Relaxed surfaces of ZrS (P-6m2)

Miller indices refer to the conventional cell with roughly a = 3.4 Å, c = 3.5 Å. A slab's termination, or an adsorbate's site, needn't be the most stable one. Unless it was free, the lattice is the bulk crystal's, which may come from another functional.

A (10-10) slab (5 S and 5 Zr atoms), relaxed in r2SCAN+rVV10 with the first 4 atoms held:
10
Lattice="3.4445 0 0 0 3.4569 0 0 0 27.9264" pbc="T T F"
S 0 1.728 11.477
Zr 0 0 13.466
S 1.722 1.728 14.46
Zr 1.722 0 16.449
Zr 0 0 7.533
S 1.722 1.728 8.479
Zr 1.722 0 10.46
S 0 1.728 17.443
Zr 0 0 19.428
S 1.722 1.728 20.405

A (10-11) slab (7 S and 7 Zr atoms), relaxed in r2SCAN+rVV10 with the first 6 atoms held:
14
Lattice="3.4445 0 0 1.7222 4.566 0 0 0 28.9269" pbc="T T F"
S 3.444 1.327 12.017
Zr 1.722 3.286 12.393
S 3.444 3.945 14.275
Zr 3.444 1.337 14.652
S 1.722 1.996 16.534
Zr 3.444 3.954 16.91
S 1.722 0.703 7.457
Zr 3.444 2.565 7.97
S 1.722 3.264 9.772
Zr 1.722 0.68 10.097
S 3.444 0.048 18.777
Zr 1.722 2.017 19.199
S 3.444 2.657 21.147
Zr 3.444 0.079 21.307

A (11-20) slab (18 S and 18 Zr atoms), relaxed in r2SCAN+rVV10 with the first 16 atoms held:
36
Lattice="3.4569 0 0 0 11.9321 0 0 0 30.5002" pbc="T T F"
S 1.728 0.994 12.667
Zr 0 2.983 12.667
S 1.728 6.96 12.667
Zr 0 8.949 12.667
Zr 0 0 14.389
S 1.728 3.977 14.389
Zr 0 5.966 14.389
S 1.728 9.943 14.389
S 1.728 0.994 16.111
Zr 0 2.983 16.111
S 1.728 6.96 16.111
Zr 0 8.949 16.111
Zr 0 0 17.833
S 1.728 3.977 17.833
Zr 0 5.966 17.833
S 1.728 9.943 17.833
S 1.728 10.068 7.478
Zr 0 0.035 7.776
Zr 0 2.879 9.194
S 1.728 6.967 9.155
Zr 0 8.97 9.192
S 1.728 0.999 9.38
S 1.728 3.992 10.889
Zr 0 6.022 10.902
S 1.728 9.912 10.945
Zr 0 11.899 11.005
Zr 0 8.915 19.494
S 1.728 1.008 19.612
Zr 0 3.039 19.599
S 1.728 6.929 19.554
S 1.728 9.947 21.12
S 1.728 3.983 21.345
Zr 0 5.986 21.306
Zr 0 11.827 21.308
Zr 0 8.983 22.724
S 1.728 7.084 23.022

A (20-21) slab (11 S and 11 Zr atoms), relaxed in r2SCAN+rVV10 with the first 8 atoms held:
22
Lattice="3.4445 0 0 1.7222 7.5299 0 0 0 28.923" pbc="T T F"
S 3.444 0.011 11.837
Zr 1.722 5.166 12.978
S 3.444 3.185 13.206
Zr 3.444 0.811 14.347
S 3.444 6.359 14.576
Zr 3.444 3.985 15.717
S 1.722 2.004 15.945
Zr 3.444 7.159 17.086
S 3.444 5.558 7.68
Zr 1.722 7.453 7.67
Zr 3.444 3.192 8.863
S 1.722 1.234 9.106
Zr 3.444 6.369 10.204
S 1.722 4.346 10.46
Zr 1.722 1.992 11.605
S 1.722 5.189 17.333
Zr 1.722 2.82 18.461
S 3.444 0.818 18.653
Zr 1.722 5.997 19.855
S 3.444 3.973 20.113
Zr 3.444 1.592 21.056
S 3.444 7.221 21.428
